Relaxed point defects in Ba8HfTi7O24 (I4mm)

Each is one defect in a periodic cell, named by the atoms that it adds and removes. Nearby atoms may have rearranged, and its site needn't be the most stable one. Unless it was free, the lattice is the bulk crystal's, which may come from another functional.

One O vacancy (Ba16Hf2O47Ti14, charge +1, atomic moments summing to 0.9 μB), relaxed in r2SCAN:
79
Lattice="4.0022 -4.0022 8.2039 -4.0022 4.0022 8.2039 -8.0045 -8.0045 0" pbc="T T T"
Hf -4 -4.012 2.044
Ti 0.002 -0.008 2.093
O -7.977 -7.977 3.963
Ba -6.018 -6.018 4.111
Ba -1.961 -5.996 4.144
O -4.027 -4.037 4.077
Ba -1.987 -1.988 4.124
Ba 1.965 -2.006 4.144
Ba -2.009 1.969 4.091
Ti -8.004 -4.002 5.833
O -5.997 -7.994 6.102
O -4.005 -6.022 6.117
O -1.998 -4 6.094
O -4.003 -1.998 6.08
O 0.003 -1.975 6.086
O -1.98 0.012 6.071
Ti -3.998 -8.007 6.207
O -7.999 -5.942 6.158
O -9.914 -3.998 6.183
O -6.076 -3.997 6.182
Ti -3.986 -3.995 6.175
Ti -0.007 -4.007 6.223
O -8 -2.049 6.156
Ti -3.998 -0.003 6.203
Ti -0.005 -0.016 6.21
O -8.004 -8.001 8.087
Ba -5.957 -5.986 8.144
O -4.003 -3.998 8.085
O 0.001 -3.999 8.073
O -4 0.003 8.058
O -4.002 -8.002 8.156
Ba -2.011 -5.961 8.164
Ba -5.933 -1.993 8.159
Ba -2.029 -2.024 8.177
Ba 2.013 -2.044 8.165
Ba -2.068 1.995 8.154
Ti -4.002 -8.004 10.125
O -8.01 -5.897 10.092
O -9.957 -3.998 10.145
O -6.071 -4.005 10.143
O -8.01 -2.104 10.091
O -3.998 -9.993 10.187
Hf -8.006 -7.993 10.248
O -5.943 -7.996 10.191
O -2.062 -8.009 10.19
O -4.01 -6.012 10.189
O -0.002 -5.955 10.179
O -2.026 -4.006 10.193
O 2.011 -3.998 10.193
O -4.01 -2.014 10.204
O -0.003 -2.047 10.179
O -5.947 -0.005 10.182
O -2.058 0.007 10.182
O -3.998 2.018 10.202
Ti -3.978 -3.995 10.299
Ti 0.016 -4.003 10.319
Ti -4.001 0 10.345
Ti -7.998 -4.001 10.491
O -4.001 -8.003 12.228
O -4.03 -4.024 12.17
O 0.002 -4 12.172
O -4 0.004 12.193
O -7.976 -7.963 12.282
Ba -5.984 -5.986 12.315
Ba -1.987 -5.967 12.296
O -8.004 -3.999 12.288
Ba -2.01 -2.013 12.325
O -8 -5.972 14.321
O -6.01 -4.007 14.308
O -2.017 -4.006 14.276
O -4 -2.014 14.291
O 0.008 -1.991 14.282
O -1.989 0.003 14.298
Ti -3.987 -3.992 14.413
Ti -0.03 -0.014 14.377
O -8.002 -8.003 16.288
Ba -6.048 -6.02 16.346
O -4 -4.001 16.291
Ba -1.97 -1.979 16.38

Mn in place of one Ti atom (Ba16Hf2MnO48Ti13, charge +3, atomic moments summing to 1.9 μB), loosely relaxed in r2SCAN:
80
Lattice="4.0022 -4.0022 8.2039 -4.0022 4.0022 8.2039 -8.0045 -8.0045 0" pbc="T T T"
Hf -4.003 -4.01 2.051
Ti 0.025 -0.046 2.186
O -7.999 -8.005 4.004
Ba -5.999 -6.042 4.098
O -3.999 -3.995 4.088
Ba -1.987 -2 4.106
Ba -1.998 1.968 4.107
O -3.988 -9.908 6.095
O -6.016 -7.964 6.084
O -3.993 -5.957 6.08
O -8.05 -5.931 6.063
O -6.015 -3.996 6.084
O -1.978 -4.001 6.087
O -3.989 -1.977 6.09
O 0.039 -1.975 6.068
O -1.987 0.016 6.076
Ti -4.015 -8.068 6.238
Ti -7.864 -4.053 6.176
Ti -4.003 -4.1 6.169
Ti -0.135 -4.057 6.174
Ti -4.008 -0.144 6.225
Ti 0 -0.079 6.197
O -8.062 -3.987 7.996
O -4.001 -4.002 8.048
O 0.066 -3.995 7.996
O -3.993 -7.985 8.072
O -3.996 -0.004 8.055
O 0.001 -0.007 8.067
Ba -5.969 -6.009 8.188
Ba -2.024 -6.014 8.185
Ba -5.971 -2.043 8.188
Ba -2.025 -2.049 8.189
Ba 2.047 -2.046 8.164
Ba -5.978 1.988 8.167
Ba -2.019 1.994 8.171
O -0.001 -2.075 10.148
O -4.008 -10.008 10.193
O -5.937 -8.005 10.161
O -2.065 -8.003 10.182
O -4.004 -5.974 10.196
O -8.018 -5.947 10.159
O 0.002 -5.943 10.161
O -10.056 -3.998 10.169
O -6.025 -4 10.167
O -2.021 -4.007 10.175
O 2.014 -4.002 10.177
O -8.019 -2.061 10.161
O -4.001 -1.975 10.203
O -5.939 0.017 10.183
O -2.061 0.013 10.163
O -4.005 2.047 10.192
Ti -4.005 -8.051 10.341
Ti -3.966 -4.057 10.314
Ti -7.964 -4.006 10.329
Ti 0.04 -4.008 10.339
Ti -3.99 -0.058 10.346
Hf 0.006 -0.017 10.253
O -4.027 -7.998 12.208
O -8.005 -3.993 12.166
O -3.999 -4.001 12.169
O 0.016 -3.998 12.18
O -3.967 0.013 12.215
Ba -9.979 -5.994 12.308
Ba -6.006 -5.986 12.302
Ba -2.004 -5.99 12.301
Ba -1.995 -2.052 12.302
Ba -5.984 -2.05 12.296
O 0.006 -0.034 12.263
O -6.276 -7.937 14.213
O -1.698 0.075 14.215
O -4.019 -5.972 14.264
O -5.952 -3.955 14.281
O -1.967 -3.984 14.274
O -3.93 -1.932 14.261
O 0.014 -1.89 14.315
Ti -4.023 -4.073 14.392
Mn 0.011 -0.15 14.401
O 0.006 -0.041 16.15
O -3.989 -4.006 16.272
Ba -6.04 -6.041 16.371

Mn in place of one Ti atom (Ba16Hf2MnO48Ti13, charge -1, atomic moments summing to 3.9 μB), loosely relaxed in r2SCAN:
80
Lattice="4.0022 -4.0022 8.2039 -4.0022 4.0022 8.2039 -8.0045 -8.0045 0" pbc="T T T"
Hf -4.002 -4.003 2.046
Mn 0.001 -0.021 2.03
Ba -6.036 -6.049 4.113
O -4.011 -3.993 4.076
Ba -1.961 -1.975 4.097
Ba 1.973 -1.984 4.083
Ba -1.955 1.947 4.098
O -8.011 -7.986 4.247
O -5.997 -7.987 6.13
O -4.012 -5.962 6.087
O -8.008 -5.939 6.131
O -6.037 -3.973 6.086
O -2.025 -3.979 6.083
O -0.008 -1.985 6.133
O -4.021 -1.948 6.086
Ti 0.042 -0.075 6.115
O -2.05 0.015 6.127
Ti -3.977 -8.069 6.219
Ti -7.976 -4.066 6.221
Ti -3.968 -4.061 6.157
Ti 0.04 -4.059 6.215
Ti -3.964 -0.056 6.22
O -8.012 -7.99 8.118
O -3.986 -8.006 8.074
O -8.015 -3.976 8.072
O -4.006 -3.993 8.068
O 0.001 -4.014 8.067
O -4.027 0.016 8.069
Ba -5.97 -5.991 8.179
Ba -2.028 -5.982 8.177
Ba -5.957 -2.05 8.18
Ba 2.047 -2.058 8.17
Ba -2.026 -2.043 8.184
Ba -5.946 2.036 8.182
Ba -2.032 2.019 8.181
O -3.996 -10.011 10.21
O -5.934 -7.998 10.171
O -2.056 -7.996 10.162
O -3.999 -5.965 10.191
O -7.996 -5.937 10.18
O -0.006 -5.948 10.169
O -10.017 -4 10.207
O -5.998 -3.989 10.189
O -2.007 -3.993 10.188
O 2.012 -4.003 10.208
O 0.007 -2.061 10.177
O -8.007 -2.049 10.17
O -4.004 -1.97 10.193
O -5.956 0.013 10.165
O -2.059 0.013 10.174
Hf 0.004 -0.004 10.206
O -4 2.035 10.208
Ti -3.996 -8.074 10.325
Ti -8.025 -4.004 10.327
Ti -4.001 -4.042 10.302
Ti 0.024 -4.009 10.328
Ti -4.004 -0.016 10.326
O -3.995 -8 12.176
O -8.007 -3.982 12.184
O -4.006 -3.993 12.179
O -0.006 -4.004 12.183
O -4.019 0.008 12.183
O -8.012 -7.988 12.263
Ba -5.985 -5.998 12.302
Ba -2.011 -6.001 12.315
Ba -5.983 -2.024 12.309
Ba -2.018 -2.024 12.296
O -6.005 -7.985 14.253
O -8.004 -5.937 14.258
O -4.014 -5.943 14.283
O -6.013 -3.971 14.277
O -2.046 -3.975 14.277
O -4.02 -1.969 14.281
O -0.008 -1.979 14.253
Ti 0.045 -0.074 14.311
O -2.051 0.015 14.255
Ti -3.978 -4.052 14.396
O -8.012 -7.983 16.163
O -4.006 -3.996 16.285
Ba -6.04 -6.064 16.375

Mn in place of one Ti atom (Ba16Hf2MnO48Ti13, charge -3, atomic moments summing to 3.9 μB), loosely relaxed in r2SCAN:
80
Lattice="4.0022 -4.0022 8.2039 -4.0022 4.0022 8.2039 -8.0045 -8.0045 0" pbc="T T T"
Hf -4.001 -4.003 2.036
Mn 0 -0.001 2.049
Ba -6.032 -9.975 4.091
Ba -6.031 -6.036 4.1
O -4.002 -4 4.071
Ba -1.969 -1.971 4.098
Ba -1.975 1.973 4.089
O -8.004 -8.003 4.215
O -5.983 -8.006 6.114
O -8.005 -5.982 6.115
O -4.003 -6.005 6.074
O -6.006 -4.004 6.072
Ti -4.001 -4.004 6.144
O -1.998 -4.001 6.072
O -4 -1.997 6.075
O 0.002 -2.019 6.116
O -2.02 0.001 6.113
Ti 0 -0.003 6.111
Ti -4.004 -8.005 6.207
Ti -8.003 -4.006 6.209
Ti -0.001 -4.001 6.209
Ti -4 -0.002 6.207
O -8.004 -8.003 8.122
O -3.988 -7.988 8.065
O -7.987 -3.989 8.068
O -4.003 -4 8.054
O -0.016 -4.016 8.067
O -4.015 -0.016 8.064
Ba -5.975 -5.978 8.173
Ba -2.037 -5.969 8.172
Ba -5.97 -2.035 8.173
Ba -2.025 -2.029 8.175
Ba 2.033 -2.034 8.18
Ba -2.034 2.033 8.176
O -3.998 -9.883 10.183
O -5.95 -7.98 10.181
O -2.045 -7.981 10.173
O -7.98 -5.952 10.184
O -3.999 -5.966 10.178
O -0.024 -5.959 10.176
O -9.882 -4 10.185
O -5.966 -3.999 10.181
O -2.036 -4.006 10.181
O 1.879 -4.006 10.185
O -0.024 -2.053 10.184
O -7.981 -2.045 10.177
O -4.004 -2.035 10.179
O -5.958 -0.024 10.172
O -2.053 -0.023 10.18
Hf 0.001 -0.001 10.21
O -4.004 1.879 10.183
Ti -4.001 -8.028 10.333
Ti -8.027 -4.002 10.331
Ti -4.001 -4.003 10.306
Ti 0.024 -4.002 10.33
Ti -4.002 0.022 10.333
O -3.994 -7.983 12.211
O -7.981 -3.995 12.21
O -4.002 -4 12.216
O -0.023 -4.01 12.21
O -4.008 -0.022 12.211
O -8.006 -8.001 12.266
Ba -5.986 -5.988 12.304
Ba -2.017 -5.987 12.312
Ba -5.988 -2.017 12.31
Ba -2.013 -2.018 12.302
O -5.984 -8.005 14.267
O -8.005 -5.984 14.269
O -4.003 -5.987 14.292
O -5.987 -4.003 14.291
O -2.016 -4 14.29
O -4 -2.014 14.293
O 0.001 -2.018 14.268
O -2.019 0.001 14.267
Ti 0.001 -0.002 14.327
Ti -4.001 -4.004 14.385
O 0 0.002 16.188
O -4.003 -4.001 16.296
Ba -6.043 -6.047 16.384
Ba -1.957 -1.962 16.385

Mn in place of one Ti atom (Ba16Hf2MnO48Ti13, charge -2, atomic moments summing to 4.8 μB), loosely relaxed in r2SCAN:
80
Lattice="4.0022 -4.0022 8.2039 -4.0022 4.0022 8.2039 -8.0045 -8.0045 0" pbc="T T T"
Hf -4.002 -4.002 2.039
Mn 0.002 -0.009 2.06
Ba -6.034 -6.04 4.096
O -4.002 -3.999 4.071
Ba -1.968 -1.971 4.088
Ba 1.971 -1.974 4.086
Ba -1.971 1.966 4.088
O -8.002 -8 4.219
O -5.984 -8 6.111
O -8.005 -5.976 6.113
O -4.002 -5.998 6.07
O -6.01 -3.998 6.065
Ti -4.001 -4.018 6.146
O -1.999 -3.996 6.065
O -4.001 -1.987 6.067
O 0 -2.009 6.113
O -2.017 0.005 6.109
Ti -0.002 -0.021 6.113
Ti -4.007 -8.02 6.209
Ti -8.003 -4.022 6.209
Ti 0.001 -4.016 6.207
Ti -4.001 -0.017 6.206
O -4.002 -3.999 8.034
O -4.017 -0.014 8.045
O -8.004 -8 8.111
O -3.988 -7.987 8.052
O -7.989 -3.987 8.052
O -0.017 -4.014 8.05
Ba -5.976 -5.979 8.179
Ba -2.033 -5.973 8.184
Ba -5.966 -2.041 8.185
Ba -2.029 -2.031 8.181
Ba 2.037 -2.044 8.186
Ba -5.953 2.043 8.199
Ba -2.042 2.033 8.191
O -4 -9.884 10.189
Hf -8.003 -8.005 10.208
O -5.948 -7.978 10.179
O -2.049 -7.978 10.172
O -3.999 -5.955 10.182
O -0.026 -5.956 10.177
O -7.975 -5.949 10.185
O -9.883 -3.999 10.189
O -5.965 -3.994 10.183
O -2.037 -3.998 10.182
O 1.88 -4.003 10.189
O -0.022 -2.051 10.184
O -7.982 -2.044 10.177
O -4.003 -2.02 10.182
O -5.959 -0.021 10.175
O -2.051 -0.021 10.181
O -4.004 1.882 10.188
Ti -4 -8.035 10.338
Ti -8.027 -4.002 10.338
Ti -4.002 -4.01 10.322
Ti 0.024 -4.004 10.337
Ti -4.002 0.016 10.341
O -3.994 -7.982 12.211
O -7.982 -3.992 12.212
O -4.001 -3.999 12.219
O -0.022 -4.008 12.211
O -4.01 -0.02 12.214
O -8.005 -7.998 12.266
Ba -5.986 -5.989 12.307
Ba -2.016 -5.989 12.308
Ba -5.985 -2.024 12.308
Ba -2.017 -2.022 12.302
O -5.986 -8 14.261
O -8.003 -5.974 14.265
O -4.001 -5.978 14.293
O -5.986 -3.996 14.291
O -2.016 -3.995 14.289
O -4.001 -2.006 14.295
O 0.001 -2.007 14.262
O -2.021 0.004 14.261
Ti 0.002 -0.021 14.327
Ti -4.003 -4.016 14.394
O -8.005 -7.997 16.174
O -4 -4.001 16.288
Ba -6.046 -6.055 16.397

Mn in place of one Ti atom (Ba16Hf2MnO48Ti13, atomic moments summing to 2.9 μB), loosely relaxed in r2SCAN:
80
Lattice="4.0022 -4.0022 8.2039 -4.0022 4.0022 8.2039 -8.0045 -8.0045 0" pbc="T T T"
Hf -3.996 -3.999 2.036
Ti -7.938 -7.936 2.105
O -0.006 -0.009 3.993
Ba -6.003 -9.977 4.109
Ba -9.973 -6.002 4.103
Ba -6.012 -5.992 4.118
O -4.012 -4.018 4.08
Ba -1.978 -1.973 4.103
O -6.051 -8.026 6.079
O -4.023 -6.055 6.084
O -8.022 -6.031 6.073
Mn -7.972 -3.96 6.149
O -6.098 -4.02 6.065
O -2.044 -4.025 6.083
O -4.015 -2.038 6.083
O -0.02 -2.037 6.086
O -2.027 -0.02 6.078
Ti -7.948 -7.927 6.185
Ti -3.941 -7.948 6.236
Ti -3.941 -3.941 6.16
Ti 0.066 -3.927 6.214
Ti -3.943 0.056 6.22
O -8.013 -4.011 7.967
O -4.003 -8.012 8.073
O -4.015 -4.016 8.073
O -0.007 -4.004 8.055
Ba -5.991 -2.051 8.145
O -4.006 -0.009 8.059
O -0.003 0 8.074
Ba -5.944 -10.015 8.182
Ba -2.015 -5.955 8.18
Ba -9.996 -5.934 8.168
Ba -5.984 -5.925 8.159
Ba -9.988 -2.046 8.156
Ba -2.024 -2.014 8.185
O -4.014 -10.064 10.198
Hf -8.003 -7.999 10.242
O -5.951 -8.032 10.176
O -2.065 -8.034 10.176
O -4.019 -6.051 10.204
O -0.021 -5.956 10.17
O -8.027 -5.95 10.172
O -10.048 -4.023 10.192
O -6.046 -4.021 10.198
O -2.056 -4.022 10.188
O 1.966 -4.02 10.189
O -8.026 -2.07 10.176
O -4.021 -2.06 10.195
O -0.019 -2.063 10.169
O -5.953 -0.03 10.168
O -2.064 -0.027 10.171
O -4.016 1.959 10.198
Ti -3.997 -7.93 10.333
Ti 0.067 -4 10.334
Ti -3.942 -3.933 10.308
Ti -4.001 0.072 10.326
Ti -7.94 -3.998 10.364
O -4.009 -8.012 12.211
O -8.007 -4.006 12.198
O -4.013 -4.017 12.201
O -0.002 -4.005 12.186
O -4.008 -0.006 12.189
Ba -5.964 -5.98 12.322
Ba -2.003 -5.981 12.328
Ba -5.963 -1.998 12.313
Ba -2.001 -2.006 12.31
O -0.004 -0.005 12.283
O -6.013 -8.025 14.27
O -4.018 -6.09 14.276
O -8.021 -6.04 14.288
O -6.035 -4.033 14.286
O -2.048 -4.027 14.282
O -4.022 -2.069 14.292
O -0.013 -2.049 14.286
O -2.047 -0.023 14.284
Ti -7.925 -7.943 14.364
Ti -3.947 -3.942 14.386
O -4.01 -4.016 16.283
O -0.004 -0.012 16.272
Ba -1.955 -1.961 16.384

Mn in place of one Ti atom (Ba16Hf2MnO48Ti13, charge +2, atomic moments summing to 1 μB), relaxed in r2SCAN:
80
Lattice="4.0022 -4.0022 8.2039 -4.0022 4.0022 8.2039 -8.0045 -8.0045 0" pbc="T T T"
Hf -4.009 -4.003 2.042
Ti -7.938 -7.946 2.109
O 0.004 -0.016 3.976
Ba -6.008 -9.971 4.089
Ba -9.954 -6.012 4.094
Ba -6.037 -5.997 4.1
O -4.041 -4.026 4.104
Ba -1.977 -1.959 4.083
O -9.702 -4.085 6.023
O -6.331 -4.087 6.021
O -6.026 -8.049 6.082
O -8.016 -6.102 6.122
O -4.032 -6.032 6.075
Ti -3.845 -3.958 6.13
O -2.001 -4.015 6.085
O -8.018 -2.119 6.145
O -4.061 -2.072 6.07
O -0.005 -2.058 6.081
O -2.039 -0.056 6.078
Ti -7.941 -7.937 6.206
Ti -3.949 -7.936 6.215
Ti 0.011 -3.906 6.219
Ti -3.93 0.055 6.203
Mn -8.011 -3.847 6.275
O -4.004 -8.001 8.05
O -8.01 -3.959 7.985
O -4.055 -4.019 8.009
O 0 -4.002 8.043
O -4.006 -0.009 8.045
O -0.004 -0.032 8.091
Ba -5.957 -10.001 8.201
Ba -2.05 -9.998 8.193
Ba -10.018 -5.978 8.181
Ba -5.974 -5.962 8.179
Ba -2.022 -5.963 8.212
Ba -5.942 -1.992 8.189
Ba -2.026 -1.996 8.209
Ba -5.955 2.025 8.208
O -4.011 -10.067 10.182
Hf -7.995 -8.002 10.246
O -5.952 -8.019 10.153
O -2.065 -8.024 10.156
O -4.025 -6.017 10.178
O -0.019 -5.954 10.179
O -8.023 -5.941 10.164
O -10.031 -4.02 10.178
O -6.052 -4.018 10.191
O -2.065 -4.019 10.189
O 1.98 -4.023 10.175
O -8.027 -2.074 10.172
O -4.022 -2.062 10.2
O -0.017 -2.068 10.18
O -5.953 -0.027 10.183
O -2.062 -0.022 10.181
O -4.008 1.961 10.195
Ti -4.002 -7.92 10.326
Ti -3.959 -3.956 10.328
Ti 0.076 -3.999 10.336
Ti -3.997 0.068 10.35
Ti -7.957 -3.993 10.4
O -4.006 -7.978 12.15
O -8.009 -4.005 12.217
O -4.021 -4.024 12.212
O -0.001 -4.008 12.184
O -3.998 -0.01 12.206
O -7.965 -8.019 12.307
Ba -5.98 -5.986 12.308
Ba -2.001 -5.975 12.3
Ba -5.976 -2.003 12.286
Ba -1.992 -2.018 12.282
O -7.964 -6.076 14.282
O -6.016 -4.023 14.282
O -2.071 -4.029 14.276
O -4.01 -2.025 14.292
O 0.019 -2.036 14.274
O -1.998 -0.017 14.289
Ti -0.144 0.039 14.336
Ti -3.959 -3.854 14.399
O -7.957 -8.032 16.217
O -4.008 -3.999 16.283

Mn in place of one Ti atom (Ba16Hf2MnO48Ti13, charge +1, atomic moments summing to 2 μB), loosely relaxed in r2SCAN:
80
Lattice="4.0022 -4.0022 8.2039 -4.0022 4.0022 8.2039 -8.0045 -8.0045 0" pbc="T T T"
Hf -4.007 -4.007 2.039
Ti -7.938 -7.936 2.111
O -0.001 0 3.986
Ba -6.014 -9.971 4.092
Ba -9.963 -5.996 4.109
Ba -6.025 -5.984 4.108
O -4.02 -4.018 4.091
Ba -1.967 -1.956 4.095
O -9.813 -4.03 6.049
O -6.232 -4.034 6.035
O -6.045 -8.037 6.08
O -8.02 -6.062 6.122
O -4.028 -6.038 6.072
Ti -3.88 -3.951 6.132
O -2.01 -4.023 6.079
O -8.021 -2.099 6.142
O -4.03 -2.058 6.07
O -0.004 -2.062 6.082
O -2.033 -0.042 6.076
Ti -7.949 -7.92 6.197
Ti -3.944 -7.938 6.222
Ti 0.022 -3.92 6.213
Ti -3.934 0.057 6.208
Mn -8.009 -3.918 6.282
O -8.014 -3.991 8.011
O -4.042 -4.015 8.018
O 0.004 -4.011 8.039
O -4.01 -8.006 8.059
O -4.005 -0.011 8.052
O -0.007 -0.021 8.083
Ba -5.959 -10.013 8.191
Ba -10.021 -5.957 8.17
Ba -2.019 -5.958 8.195
Ba -5.973 -5.939 8.168
Ba -5.965 -2.025 8.16
Ba -2.024 -2.007 8.198
Ba -5.952 2.035 8.193
O -4.017 -10.065 10.18
Hf -7.999 -7.997 10.243
O -5.957 -8.025 10.151
O -2.062 -8.025 10.153
O -4.021 -6.025 10.178
O -0.016 -5.956 10.178
O -8.032 -5.945 10.168
O -10.043 -4.023 10.186
O -6.053 -4.016 10.19
O -2.061 -4.018 10.182
O 1.974 -4.024 10.179
O -8.027 -2.072 10.176
O -4.021 -2.062 10.196
O -0.019 -2.066 10.176
O -5.954 -0.027 10.176
O -2.064 -0.026 10.175
O -4.015 1.96 10.199
Ti -4.001 -7.927 10.328
Ti -3.951 -3.956 10.32
Ti 0.073 -4 10.34
Ti -3.998 0.063 10.342
Ti -7.946 -3.996 10.397
O -4.008 -8.001 12.158
O -8.01 -4.008 12.22
O -4.014 -4.023 12.202
O -0.004 -4.008 12.187
O -4 -0.013 12.204
O -7.982 -8.016 12.293
Ba -5.962 -5.995 12.323
Ba -2.018 -5.991 12.325
Ba -5.967 -2.009 12.293
Ba -1.998 -2.012 12.292
O -7.996 -6.057 14.28
O -6.03 -4.021 14.285
O -2.053 -4.026 14.278
O -4.008 -2.055 14.289
O 0.009 -2.043 14.274
O -1.988 -0.023 14.284
Ti -0.088 0.053 14.339
Ti -3.947 -3.914 14.398
O -7.971 -8.024 16.228
O -4.003 -3.998 16.286
Ba -6.023 -6.023 16.372

K in place of one Ba atom (Ba15Hf2KO48Ti14, charge -1), loosely relaxed in r2SCAN:
80
Lattice="4.0022 -4.0022 8.2039 -4.0022 4.0022 8.2039 -8.0045 -8.0045 0" pbc="T T T"
Hf -4.027 -4.031 2.059
Ti -0.047 -0.056 2.134
O -0.007 -0.006 3.998
K -6.032 -6.038 4.106
O -3.98 -3.983 4.084
Ba -1.999 -2.009 4.109
Ba 1.967 -1.988 4.105
Ba -1.987 1.968 4.101
O -5.976 -7.998 6.1
O -7.999 -5.978 6.101
O -3.973 -5.972 6.096
Ti -4.09 -4.096 6.134
O -5.97 -3.974 6.093
O -1.942 -3.984 6.077
O 0.021 -1.95 6.08
O -3.983 -1.941 6.079
O -1.952 0.022 6.075
Ti -4.093 -8.052 6.203
Ti -8.045 -4.1 6.203
Ti -0.058 -4.071 6.209
Ti -4.062 -0.066 6.211
Ti -0.043 -0.052 6.171
O -3.997 -8 8.05
O -7.999 -3.999 8.05
O -8 -8.002 8.075
O -3.99 -3.995 8.067
O 0.014 -4.002 8.061
O -4 0.012 8.063
Ba -5.988 -5.99 8.172
Ba -2.055 -5.996 8.173
Ba -5.99 -2.066 8.17
Ba -2.048 -2.054 8.163
Ba 2.019 -2.057 8.177
Ba -2.049 2.014 8.179
O -2.059 -7.968 10.148
O -4.004 -9.981 10.177
O -5.939 -7.985 10.163
O -7.983 -5.942 10.168
O -3.987 -5.95 10.193
O 0.017 -5.949 10.176
O -9.981 -4.003 10.173
O -5.95 -3.988 10.19
O -1.959 -3.988 10.185
O 2.051 -3.99 10.19
O -7.97 -2.061 10.151
O 0.019 -2.053 10.167
O -3.986 -1.959 10.188
O -5.95 0.017 10.17
O -2.053 0.023 10.164
Hf 0.001 -0.004 10.237
O -3.991 2.053 10.192
Ti -4.068 -4.078 10.297
Ti -0.061 -4.014 10.325
Ti -4.011 -0.074 10.325
Ti -3.989 -8.111 10.352
Ti -8.102 -3.995 10.352
O -4.009 -7.996 12.195
O -7.995 -4.012 12.193
O -3.986 -3.988 12.186
O 0.007 -4 12.183
O -3.997 0.002 12.184
O -7.996 -7.995 12.271
Ba -6 -6.006 12.312
Ba -2.038 -6.028 12.312
Ba -6.022 -2.044 12.309
Ba -2.023 -2.03 12.303
O -5.952 -7.983 14.278
O -7.985 -5.951 14.278
O -3.975 -5.945 14.28
O -5.943 -3.976 14.278
O -1.962 -3.973 14.279
O -3.973 -1.963 14.28
O 0.023 -1.963 14.281
O -1.964 0.023 14.278
Ti -4.063 -4.071 14.39
Ti -0.053 -0.059 14.36
O -7.994 -7.996 16.262
O -3.993 -3.998 16.283
Ba -6.05 -6.053 16.378
Ba -1.986 -1.987 16.392

K in place of one Ba atom (Ba15Hf2KO48Ti14, charge +1), loosely relaxed in r2SCAN:
80
Lattice="4.0022 -4.0022 8.2039 -4.0022 4.0022 8.2039 -8.0045 -8.0045 0" pbc="T T T"
O -6.588 -7.202 1.915
O -7.763 -6.245 1.936
Hf -4.019 -4.035 2.021
Ti -0.216 -0.193 2.188
O -0.078 -0.091 4.03
Ba -5.979 -10.023 4.147
Ba -9.997 -5.989 4.141
Ba -1.994 -6 4.143
O -4.026 -4.036 4.072
Ba -5.992 -2.01 4.149
Ba -5.997 -5.98 4.18
Ba -2.049 -2.063 4.167
O -6.061 -8.047 6.078
O -8.035 -6.072 6.095
O -4.032 -6.066 6.102
O -6.072 -4.029 6.135
O -2.045 -4.046 6.094
O -4.028 -2.062 6.098
O -0.03 -2.059 6.093
O -2.047 -0.041 6.093
Ti -7.949 -7.964 6.194
Ti -3.959 -3.976 6.183
Ti 0.062 -3.95 6.225
Ti -3.937 0.052 6.218
Ti -3.924 -7.986 6.251
Ti -7.99 -3.917 6.278
O -4.004 -8.001 8.081
Ba -10.025 -5.958 8.145
Ba -5.966 -5.997 8.145
O -8.029 -4.006 8.134
O -4.008 -4.024 8.096
O 0 -4.023 8.067
Ba -5.96 -1.992 8.147
O -4.009 -0.009 8.068
O -0.003 -0.02 8.082
Ba -5.934 -10.035 8.162
Ba -1.994 -5.986 8.151
Ba -2 -2.015 8.157
O -8.1 -5.915 10.143
O -5.904 -8.11 10.153
O -2.057 -8.004 10.175
O -4.006 -6.013 10.195
O -0.008 -5.955 10.173
O -5.963 -4.049 10.198
O -2.023 -4.02 10.183
O 1.955 -3.998 10.198
O -7.944 -2.077 10.163
O -0.021 -2.073 10.176
O -4.009 -2.035 10.188
O -5.932 0.019 10.164
O -2.06 -0.029 10.165
Hf 0.007 -0.007 10.236
O -3.923 1.999 10.193
Ti -3.951 -7.851 10.311
Ti -7.765 -3.97 10.27
Ti -3.911 -3.951 10.313
Ti -0.034 -4.016 10.339
Ti -3.996 -0.055 10.329
O -8.066 -4.011 12.097
O -4.004 -8.023 12.153
O -3.989 -4.013 12.16
O -0.017 -4.027 12.18
O -4.013 -0.021 12.166
O -7.992 -8.003 12.255
Ba -1.98 -1.993 12.344
Ba -5.986 -6.004 12.354
O -6.041 -4.008 14.234
O -6.015 -8.046 14.291
O -8.031 -6.028 14.283
O -4.01 -6.049 14.27
O -2.053 -4.037 14.279
O -4.019 -2.063 14.278
O -0.01 -2.072 14.263
O -2.058 -0.022 14.259
Ti -7.928 -7.933 14.401
Ti -3.952 -3.959 14.408
K -5.976 -5.929 16.241
O -0.08 -0.086 16.223
O -3.994 -3.997 16.271
Ba -1.991 -2.003 16.342
